Relaxed point defects in In4Sn3O12 (P-1)

Each is one defect in a periodic cell, named by the atoms that it adds and removes. Nearby atoms may have rearranged, and its site needn't be the most stable one. Unless it was free, the lattice is the bulk crystal's, which may come from another functional.

One interstitial Si atom (In24O72SiSn18, charge +2), loosely relaxed in r2SCAN:
115
Lattice="-7.188 6.1931 -0.0089 2.095 2.4184 -12.0969 -11.3366 -6.1998 -0.0057" pbc="T T T"
O -10.104 -2.848 -11.8
O -7.781 -1.394 -11.795
O -11.001 3.339 -11.673
O -4.822 3.367 -11.61
O -8.791 4.87 -11.636
O -2.693 4.942 -11.638
In -12.901 4.238 -11.464
In -0.661 4.258 -11.506
In -6.733 4.225 -11.418
Sn -10.928 1.317 -11.073
Sn -4.711 1.325 -11.036
O -6.784 1.613 -10.968
Sn -5.804 7.502 -11.042
O -12.981 1.547 -10.915
O -0.701 1.636 -10.948
In -9.038 -1.828 -10.206
O -10.769 -0.524 -10.21
O -4.347 -0.501 -10.208
O -5.517 5.656 -10.177
O -15.732 2.254 -9.908
In -9.718 4.387 -9.872
In -3.647 4.447 -9.844
O -9.655 2.134 -9.638
O -3.512 2.185 -9.573
O -6.247 -2.359 -9.393
O -7.496 3.756 -9.373
O -1.379 3.88 -9.429
Sn -7.709 1.71 -9.156
O -7.973 -0.333 -9.114
Sn -13.869 1.857 -9.108
Sn -1.514 1.855 -9.048
O -14.349 -0.056 -8.551
O 0.416 1.345 -8.586
O -8.977 6.06 -8.601
O -12.046 1.292 -8.355
O -5.927 1.279 -8.355
In -11.715 -0.81 -8.27
In -5.271 -0.756 -8.321
In -6.545 5.394 -8.286
O -9.942 -2.136 -8.15
O -10.682 4.232 -7.981
O -4.679 4.226 -7.954
Sn -8.109 -1.518 -7.39
O -14.755 2.548 -7.356
In -4.434 2.289 -7.224
In -9.738 -4.012 -7.122
O -2.222 2.16 -7.123
In -10.816 2.384 -7.124
O -8.515 1.885 -6.975
Sn -14.871 -0.681 -6.662
Sn -9.593 5.551 -6.678
O -4.213 0.24 -6.579
O -7.646 4.799 -6.588
O -6.25 -1.501 -6.532
O -12.825 -1.246 -6.528
O -5.362 6.371 -6.472
O -10.471 0.337 -6.284
Si -8.856 0.422 -6.231
O -5.991 2.211 -5.568
O -11.136 -3.953 -5.505
O -8.723 -2.594 -5.488
O -9.79 3.737 -5.531
O -3.626 3.79 -5.529
O -12.15 2.234 -5.448
Sn -1.62 3.128 -5.427
Sn -13.98 2.969 -5.256
Sn -7.742 3.183 -5.331
O -14.267 0.565 -5.07
In -5.763 0.102 -4.995
O -1.811 0.296 -4.975
In -12.07 0.185 -4.764
O -8.035 0.391 -4.839
In -6.856 6.382 -4.808
O -11.805 -1.781 -4.154
O -5.655 -1.783 -4.063
O -6.581 4.431 -4.12
In -9.923 -2.928 -3.807
In -10.922 3.243 -3.777
In -4.738 3.176 -3.83
O -4.496 1.04 -3.64
O -10.632 1.102 -3.488
O -2.258 2.564 -3.534
O -16.858 1.088 -3.446
O -8.399 2.619 -3.446
O -7.39 -3.63 -3.318
Sn -2.613 0.587 -3.072
Sn -14.932 0.581 -3.019
Sn -8.743 0.647 -2.899
O -15.125 -1.427 -2.746
O -8.972 -1.382 -2.652
O -10.009 4.791 -2.643
O -12.96 0.205 -2.515
O -0.665 0.226 -2.511
O -6.827 0.252 -2.359
In -12.819 -2.033 -2.268
In -6.611 -1.95 -2.179
In -7.625 4.223 -2.211
O -10.987 -3.223 -1.958
O -11.967 2.96 -1.887
O -5.772 2.98 -1.94
Sn -10.612 -5.108 -1.25
O -3.454 0.922 -1.211
O -15.695 0.704 -1.118
O -9.582 0.843 -1.077
Sn -11.657 1.107 -1.126
Sn -5.508 1.159 -1.084
In -15.858 -1.756 -0.664
In -9.669 -1.836 -0.64
In -3.512 -1.835 -0.609
O -13.8 -2.42 -0.494
O -11.556 -0.927 -0.475
O -6.452 5.28 -0.548
O -7.59 -2.455 -0.423
O -5.374 -0.886 -0.444
O -8.626 3.745 -0.443

One interstitial Si atom (In24O72SiSn18, charge +4), loosely relaxed in r2SCAN:
115
Lattice="-7.188 6.1931 -0.0089 2.095 2.4184 -12.0969 -11.3366 -6.1998 -0.0057" pbc="T T T"
O -9.919 -2.458 -11.933
O -4.843 3.367 -11.661
O -2.628 4.799 -11.678
O -8.814 4.914 -11.67
O -8.066 -0.9 -11.56
O -10.995 3.352 -11.595
In -5.706 -1.824 -11.507
In -0.697 3.914 -11.512
In -6.752 4.198 -11.439
O -12.977 1.426 -11.018
O -0.52 1.73 -10.981
Sn -5.703 7.417 -11.027
Sn -4.706 1.377 -10.938
O -6.787 1.757 -10.891
Sn -10.955 1.48 -10.689
O -10.402 -0.491 -10.414
O -4.447 -0.503 -10.186
O -5.427 5.64 -10.167
O -15.738 2.253 -9.871
In -3.613 4.43 -9.861
O -3.281 2.273 -9.754
In -9.73 4.518 -9.834
In -8.562 -1.782 -9.726
O -6.398 -2.375 -9.538
O -9.533 2.313 -9.544
O -7.443 3.926 -9.386
O -1.146 3.879 -9.434
Sn -13.861 1.785 -9.122
Sn -7.588 1.905 -8.988
Sn -1.42 1.874 -9.002
O -11.852 1.337 -8.711
O -14.168 -0.156 -8.612
O -7.908 -0.105 -8.563
O -1.84 -0.081 -8.576
O -5.648 1.426 -8.598
O 0.486 1.368 -8.536
In -11.627 -0.82 -8.276
In -5.471 -0.744 -8.274
In -6.461 5.424 -8.226
O -9.761 -1.967 -7.988
O -10.824 4.234 -7.986
O -4.61 4.236 -7.945
O -14.594 2.104 -7.211
In -10.546 2.293 -7.218
In -9.593 -3.915 -7.124
O -8.371 2.061 -7.084
O -2.238 2.182 -7.147
In -4.407 2.298 -7.14
Sn -14.824 -0.663 -6.658
Sn -8.628 -0.65 -6.678
Sn -9.676 5.514 -6.687
O -6.636 -1.364 -6.612
O -12.805 -1.307 -6.564
O -10.478 0.195 -6.603
O -7.655 4.874 -6.559
O -4.309 0.2 -6.539
O -5.307 6.402 -6.459
O -12.137 2.208 -5.66
O -8.787 -2.477 -5.553
O -5.946 2.216 -5.571
O -9.789 3.734 -5.56
O -11.114 -3.977 -5.512
Sn -6.769 -3.12 -5.459
O -3.619 3.781 -5.498
Sn -7.768 3.095 -5.432
Sn -1.627 3.068 -5.431
In -11.999 0.132 -4.992
In -5.848 0.119 -4.97
O -8.018 0.232 -4.96
O -1.882 0.353 -5.025
O -14.186 0.306 -4.914
In -6.897 6.317 -4.901
O -5.646 -1.819 -4.166
O -11.831 -1.815 -4.127
O -6.619 4.375 -4.134
In -10.984 3.186 -3.894
In -9.964 -2.964 -3.84
In -4.784 3.16 -3.836
O -10.742 1.049 -3.573
O -7.426 -3.628 -3.505
O -4.606 0.991 -3.514
O -8.415 2.496 -3.533
O -2.348 2.521 -3.547
O -16.928 1.072 -3.414
Sn -8.837 0.541 -3.106
Sn -2.667 0.512 -3.122
Sn -14.92 0.624 -3.003
O -9.112 -1.463 -2.674
O -10 4.683 -2.736
O -15.194 -1.409 -2.577
O -0.722 0.104 -2.565
In -13.029 -2.002 -2.389
O -6.975 0.144 -2.354
O -13.044 0.157 -2.253
In -7.713 4.092 -2.286
In -6.645 -2.014 -2.25
O -12.018 2.971 -1.953
O -5.809 2.918 -1.925
O -11.194 -3.295 -1.703
Sn -10.636 -5.264 -1.425
O -3.471 0.654 -1.218
Sn -5.552 1.039 -1.17
O -9.737 0.684 -1.127
O -15.801 0.982 -1.107
Sn -11.74 1.194 -1.095
In -3.505 -1.778 -0.673
O -13.53 -2.891 -0.559
In -15.886 -1.962 -0.609
In -9.562 -1.502 -0.597
O -8.629 3.698 -0.451
O -6.446 5.257 -0.523
O -7.63 -2.385 -0.432
O -5.415 -0.952 -0.447
O -11.678 -1.331 -0.184
Si -11.847 -3.103 -0.01

One interstitial Si atom (In24O72SiSn18), loosely relaxed in r2SCAN:
115
Lattice="-7.188 6.1931 -0.0089 2.095 2.4184 -12.0969 -11.3366 -6.1998 -0.0057" pbc="T T T"
O -8.895 4.865 -11.797
O -9.849 -2.808 -11.735
O -2.664 4.731 -11.688
O -4.98 3.239 -11.628
O -11.093 3.316 -11.606
In -0.565 4.029 -11.593
In -5.755 -1.816 -11.473
In -6.794 4.251 -11.54
O -7.881 -0.647 -11.168
Sn -5.709 7.435 -11.143
Sn -11.061 1.341 -10.992
O -13.134 1.476 -10.99
O -0.565 1.629 -10.985
Sn -4.726 1.319 -10.87
O -7.102 1.616 -10.65
O -4.413 -0.618 -10.274
O -5.375 5.653 -10.244
O -10.051 -0.239 -10.111
Si -8.445 0.631 -10.112
In -8.782 -2.102 -9.932
O -9.38 2.067 -9.85
O -3.179 2.37 -9.921
In -9.734 4.438 -9.92
In -3.609 4.458 -9.865
O -15.775 2.021 -9.726
O -7.58 4.267 -9.584
O -6.52 -2.383 -9.505
O -0.946 3.91 -9.509
Sn -13.829 1.772 -9.071
Sn -1.429 1.895 -9.056
O -5.262 1.281 -8.797
O -11.832 1.363 -8.733
O -14.089 -0.207 -8.586
O -2.042 -0.015 -8.617
O -7.876 0.093 -8.636
Sn -7.128 2.43 -8.493
O 0.41 1.386 -8.441
In -5.439 -0.83 -8.326
In -6.423 5.502 -8.285
In -11.617 -0.789 -8.246
O -10.776 4.132 -8.052
O -9.666 -1.936 -8.026
O -4.605 4.209 -7.965
O -14.576 2.067 -7.167
O -2.223 2.232 -7.172
In -9.572 -3.888 -7.135
In -10.673 2.243 -7.137
In -4.359 2.254 -7.103
O -8.63 1.831 -6.819
O -6.684 -1.316 -6.68
Sn -14.812 -0.706 -6.658
Sn -8.649 -0.545 -6.709
Sn -9.686 5.528 -6.73
O -7.691 4.858 -6.631
O -12.818 -1.358 -6.536
O -10.581 0.098 -6.542
O -4.345 0.135 -6.526
O -5.305 6.377 -6.517
O -8.814 -2.454 -5.586
O -12.184 2.191 -5.596
O -5.997 2.197 -5.592
O -11.096 -3.979 -5.526
Sn -6.818 -3.08 -5.457
O -3.639 3.714 -5.493
O -9.842 3.821 -5.536
Sn -7.833 3.095 -5.421
Sn -1.613 3.056 -5.378
O -1.868 0.404 -5.064
In -6.888 6.318 -4.963
In -12.07 0.1 -4.878
O -7.999 0.144 -4.908
In -5.867 0.118 -4.941
O -14.242 0.264 -4.936
O -5.682 -1.826 -4.18
O -6.648 4.376 -4.182
O -11.821 -1.836 -4.087
In -11.017 3.181 -3.873
In -9.93 -3.008 -3.846
In -4.792 3.172 -3.81
O -10.719 1.04 -3.55
O -4.541 1.036 -3.622
O -7.495 -3.645 -3.521
O -16.947 0.969 -3.452
O -8.441 2.519 -3.533
O -2.267 2.536 -3.441
Sn -2.667 0.523 -3.145
Sn -8.79 0.556 -3.083
Sn -14.971 0.573 -3.016
O -8.998 -1.456 -2.751
O -10.045 4.703 -2.739
O -15.211 -1.445 -2.588
O -0.763 0.121 -2.531
O -13.07 0.177 -2.423
O -6.875 0.167 -2.422
In -7.69 4.119 -2.311
In -12.839 -2.053 -2.18
In -6.696 -2.026 -2.236
O -12.086 2.92 -1.994
O -10.934 -3.243 -1.86
O -5.851 2.86 -1.936
Sn -10.696 -5.192 -1.392
O -9.618 0.696 -1.162
O -3.46 0.712 -1.23
Sn -5.575 1.008 -1.088
O -15.847 1.074 -1.101
Sn -11.739 1.091 -1.147
In -9.713 -1.653 -0.769
In -3.553 -1.809 -0.684
In -15.908 -1.998 -0.626
O -6.424 5.217 -0.632
O -5.447 -0.988 -0.455
O -11.67 -0.932 -0.506
O -8.656 3.7 -0.517
O -7.724 -2.278 -0.388
O -13.772 -2.583 -0.336

One interstitial Si atom (In24O72SiSn18, charge +3, atomic moments summing to 0.7 μB), loosely relaxed in r2SCAN:
115
Lattice="-7.188 6.1931 -0.0089 2.095 2.4184 -12.0969 -11.3366 -6.1998 -0.0057" pbc="T T T"
O -10.103 -2.827 -11.791
O -7.777 -1.365 -11.722
O -4.84 3.345 -11.651
O -11.013 3.369 -11.662
O -8.791 4.878 -11.648
O -2.698 4.946 -11.636
In -6.728 4.248 -11.457
In -0.673 4.259 -11.503
In -12.928 4.232 -11.448
Sn -4.724 1.31 -11.054
Sn -10.939 1.353 -11.044
Sn -5.806 7.504 -11.034
O -6.798 1.561 -10.949
O -0.699 1.632 -10.95
O -13 1.72 -10.917
In -9.081 -1.79 -10.192
O -10.803 -0.506 -10.201
O -4.423 -0.543 -10.206
O -5.504 5.65 -10.188
O -15.754 2.257 -9.878
In -9.727 4.414 -9.879
In -3.653 4.421 -9.852
O -9.667 2.186 -9.615
O -3.515 2.167 -9.603
O -7.486 3.785 -9.403
O -1.36 3.87 -9.421
O -6.524 -2.254 -9.192
Sn -13.9 1.822 -9.102
Sn -7.703 1.767 -9.149
Sn -1.519 1.851 -9.051
O -8.257 -0.186 -8.876
O -14.325 -0.097 -8.568
O 0.407 1.324 -8.586
O -9.014 6.066 -8.603
O -12.051 1.311 -8.404
In -11.703 -0.807 -8.262
In -5.23 -0.703 -8.266
O -5.927 1.295 -8.347
In -6.526 5.384 -8.292
O -9.894 -2.163 -8.129
O -10.703 4.24 -7.98
O -4.67 4.217 -7.951
Sn -7.974 -1.731 -7.525
O -14.726 2.385 -7.279
In -4.435 2.295 -7.188
In -10.791 2.37 -7.171
In -9.765 -4.039 -7.108
O -2.221 2.161 -7.118
O -8.479 1.884 -6.987
Sn -14.862 -0.68 -6.66
Sn -9.584 5.553 -6.67
O -7.642 4.795 -6.603
O -6.279 -1.457 -6.508
O -12.813 -1.241 -6.521
O -4.207 0.244 -6.537
O -5.361 6.354 -6.468
O -10.42 0.246 -6.425
Si -8.824 0.408 -6.319
O -9.772 3.723 -5.554
O -11.127 -3.946 -5.492
O -8.683 -2.532 -5.542
O -12.125 2.203 -5.503
O -5.983 2.204 -5.547
O -3.617 3.794 -5.518
Sn -1.617 3.124 -5.414
Sn -7.728 3.187 -5.339
Sn -13.957 2.938 -5.238
O -14.25 0.553 -5.053
O -1.797 0.304 -4.972
In -5.765 0.104 -4.934
O -8.033 0.305 -4.925
In -12.051 0.162 -4.795
In -6.847 6.385 -4.793
O -11.795 -1.787 -4.141
O -5.618 -1.817 -4.078
O -6.581 4.432 -4.117
In -9.902 -2.92 -3.827
In -10.894 3.224 -3.8
In -4.731 3.189 -3.817
O -10.596 1.086 -3.586
O -4.477 1.054 -3.615
O -16.843 1.109 -3.468
O -8.373 2.584 -3.471
O -2.245 2.571 -3.511
O -7.399 -3.626 -3.323
Sn -2.594 0.59 -3.063
Sn -14.927 0.583 -3.013
Sn -8.739 0.619 -2.948
O -15.128 -1.418 -2.722
O -8.963 -1.394 -2.667
O -9.978 4.782 -2.666
O -12.947 0.213 -2.505
O -0.648 0.232 -2.505
O -6.803 0.24 -2.44
In -12.816 -2.022 -2.245
In -6.588 -1.968 -2.187
In -7.625 4.219 -2.217
O -10.967 -3.208 -1.934
O -11.938 2.948 -1.912
O -5.778 2.982 -1.935
Sn -10.62 -5.094 -1.231
O -3.45 0.9 -1.198
O -15.721 0.75 -1.125
O -9.585 0.836 -1.115
Sn -11.662 1.111 -1.106
Sn -5.509 1.149 -1.113
In -9.671 -1.825 -0.648
In -3.504 -1.819 -0.628
In -15.874 -1.745 -0.65
O -13.823 -2.376 -0.46
O -5.384 -0.901 -0.472
O -8.624 3.753 -0.451
O -6.454 5.293 -0.527
O -7.594 -2.456 -0.439
O -11.56 -0.914 -0.44
